Relaxed crystal structures

Cs3FeO3 (C2/m), relaxed in r2SCAN+rVV10:
{"group": "C2/m", "cell": {"a": 7.686, "b": 11.995, "c": 7.158, "beta": 105.76}, "sites": [["Cs", "4g", 0, 0.2617, 0], ["Cs", "4h", 0, 0.1954, 0.5], ["Cs", "4i", 0.3746, 0, 0.6625], ["Fe", "4i", 0.1559, 0, 0.1465], ["O", "4i", 0.0991, 0, 0.8638], ["O", "8j", 0.2741, 0.127, 0.2655]]}

Cs3FeO3 (P21/m), relaxed in r2SCAN+rVV10:
{"group": "P2_1/m", "cell": {"a": 8.302, "b": 5.992, "c": 8.319, "beta": 119.74}, "sites": [["Cs", "2e", 0.1108, 0.25, 0.2371], ["Cs", "2e", 0.2482, 0.25, 0.8546], ["Cs", "2e", 0.6366, 0.25, 0.4057], ["Fe", "2e", 0.6653, 0.25, 0.8466], ["O", "2e", 0.4581, 0.25, 0.6373], ["O", "2e", 0.7119, 0.25, 0.0751], ["O", "2e", 0.8574, 0.25, 0.8192]]}

Cs3FeO3 (P63/m), relaxed in r2SCAN+rVV10:
{"group": "P6_3/m", "cell": {"a": 8.383, "c": 6.017}, "sites": [["Cs", "6h", 0.3593, 0.2674, 0.25], ["Fe", "2c", "1/3", "2/3", 0.25], ["O", "6h", 0.129, 0.4417, 0.25]]}

Cs4Fe2O5 (P321), relaxed in r2SCAN+rVV10:
{"group": "P321", "cell": {"a": 5.802, "c": 8.177}, "sites": [["Cs", "2c", 0, 0, 0.214], ["Cs", "2d", "1/3", "2/3", 0.6523], ["Fe", "2d", "1/3", "2/3", 0.084], ["O", "2d", "1/3", "2/3", 0.3089], ["O", "3e", 0.4133, 0, 0]]}

Cs6Fe4O9 (R-3), relaxed in r2SCAN+rVV10:
{"group": "R-3", "cell": {"a": 5.837, "c": 39.272}, "sites": [["Cs", "6c", 0, 0, 0.1357], ["Cs", "6c", 0, 0, 0.3447], ["Cs", "6c", 0, 0, 0.4366], ["Fe", "6c", 0, 0, 0.047], ["Fe", "6c", 0, 0, 0.2534], ["O", "3a", 0, 0, 0], ["O", "6c", 0, 0, 0.2068], ["O", "18f", 0.3344, 0.2467, 0.0624]]}

Fe3O4 (Imma), relaxed in r2SCAN+rVV10:
{"group": "Imma", "cell": {"a": 5.842, "b": 5.944, "c": 8.346}, "sites": [["Fe", "4e", 0, 0.25, 0.1256], ["Fe", "4b", 0, 0, 0.5], ["Fe", "4d", 0.25, 0.25, 0.75], ["O", "8h", 0, 0.9908, 0.2523], ["O", "8i", 0.2619, 0.25, 0.995]]}

Cs3Fe2O4 (Immm), relaxed in r2SCAN+rVV10:
{"group": "Immm", "cell": {"a": 13.354, "b": 6.422, "c": 4.95}, "sites": [["Cs", "2d", 0.5, 0, 0.5], ["Cs", "4f", 0.2734, 0.5, 0], ["Fe", "4i", 0, 0, 0.2506], ["O", "4e", 0.1137, 0, 0], ["O", "4h", 0, 0.2236, 0.5]]}

CsFeO2 (C2/c), relaxed in r2SCAN+rVV10:
{"group": "C2/c", "cell": {"a": 6.58, "b": 10.639, "c": 4.882, "beta": 110.77}, "sites": [["Cs", "4e", 0, 0.3463, 0.25], ["Fe", "4e", 0, 0.9933, 0.25], ["O", "8f", 0.1669, 0.0916, 0.0902]]}

Cs7Fe3O8 (P1), relaxed in r2SCAN+rVV10:
{"group": "P1", "cell": {"a": 6.227, "b": 7.931, "c": 8.928, "alpha": 100.96, "beta": 103.43, "gamma": 100.88}, "sites": [["Cs", "1a", 0, 0, 0], ["Cs", "1a", 0.0609, 0.7484, 0.2847], ["Cs", "1a", 0.3117, 0.2963, 0.7016], ["Cs", "1a", 0.4058, 0.8269, 0.7711], ["Cs", "1a", 0.5827, 0.2363, 0.1155], ["Cs", "1a", 0.6665, 0.9983, 0.4505], ["Cs", "1a", 0.8062, 0.5161, 0.5877], ["Fe", "1a", 0.2932, 0.4243, 0.3321], ["Fe", "1a", 0.5098, 0.6465, 0.0771], ["Fe", "1a", 0.9465, 0.4305, 0.9503], ["O", "1a", 0.0417, 0.365, 0.1457], ["O", "1a", 0.2078, 0.5879, 0.9393], ["O", "1a", 0.2423, 0.5547, 0.5103], ["O", "1a", 0.3825, 0.2252, 0.3758], ["O", "1a", 0.5196, 0.5815, 0.2713], ["O", "1a", 0.6258, 0.8848, 0.1174], ["O", "1a", 0.7066, 0.5473, 0.9664], ["O", "1a", 0.8388, 0.229, 0.7864]]}

Cs6Fe4O9 (P1), relaxed in r2SCAN+rVV10:
{"group": "P1", "cell": {"a": 5.874, "b": 5.835, "c": 13.436, "alpha": 90.54, "beta": 77.68, "gamma": 120.04}, "sites": [["Cs", "1a", 0.7286, 0.8643, 0.4071], ["Cs", "1a", 0.2824, 0.1528, 0.5907], ["Cs", "1a", 0.3201, 0.6362, 0.0331], ["Cs", "1a", 0.7005, 0.3269, 0.965], ["Cs", "1a", 0.1292, 0.5672, 0.3066], ["Cs", "1a", 0.8821, 0.4531, 0.6914], ["Fe", "1a", 0.9209, 0.9469, 0.1391], ["Fe", "1a", 0.1077, 0.0506, 0.8588], ["Fe", "1a", 0.5066, 0.7468, 0.7597], ["Fe", "1a", 0.5222, 0.2445, 0.2384], ["O", "1a", 0.0712, 0.0256, -0.0009], ["O", "1a", 0.6383, 0.7799, 0.6209], ["O", "1a", 0.4879, 0.2197, 0.3773], ["O", "1a", 0.1929, 0.1472, 0.2062], ["O", "1a", 0.645, 0.0236, 0.1758], ["O", "1a", 0.7828, 0.5887, 0.1756], ["O", "1a", 0.7762, 0.8201, 0.8299], ["O", "1a", 0.3686, 0.9715, 0.795], ["O", "1a", 0.2233, 0.3986, 0.8112]]}

Cs2Fe5O9 (P-3m1), relaxed in r2SCAN+rVV10:
{"group": "P-3m1", "cell": {"a": 5.904, "c": 7.258}, "sites": [["Cs", "2d", "1/3", "2/3", 0.5202], ["Fe", "3e", 0.5, 0, 0], ["Fe", "2c", 0, 0, 0.243], ["O", "1b", 0, 0, 0.5], ["O", "2d", "1/3", "2/3", 0.1283], ["O", "6i", 0.8295, 0.1705, 0.1534]]}

Cs4Fe4O9 (P-3), relaxed in r2SCAN+rVV10:
{"group": "P-3", "cell": {"a": 5.777, "c": 12.044}, "sites": [["Cs", "2d", "1/3", "2/3", 0.1227], ["Cs", "2d", "1/3", "2/3", 0.4455], ["Fe", "2c", 0, 0, 0.3466], ["Fe", "2d", "1/3", "2/3", 0.7474], ["O", "1b", 0, 0, 0.5], ["O", "2d", "1/3", "2/3", 0.8857], ["O", "6g", 0.0876, 0.3406, 0.6968]]}

Cs2Fe5O8 (P3m1), relaxed in r2SCAN+rVV10:
{"group": "P3m1", "cell": {"a": 5.911, "c": 7.179}, "sites": [["Cs", "1b", "1/3", "2/3", 0.525], ["Cs", "1c", "2/3", "1/3", 0.4915], ["Fe", "3d", 0.497, 0.503, 0.0087], ["Fe", "1a", 0, 0, 0.2366], ["Fe", "1a", 0, 0, 0.7565], ["O", "1a", 0, 0, 0.496], ["O", "1b", "1/3", "2/3", 0.1476], ["O", "3d", 0.8269, 0.1731, 0.1506], ["O", "3d", 0.1708, 0.8292, 0.8459]]}
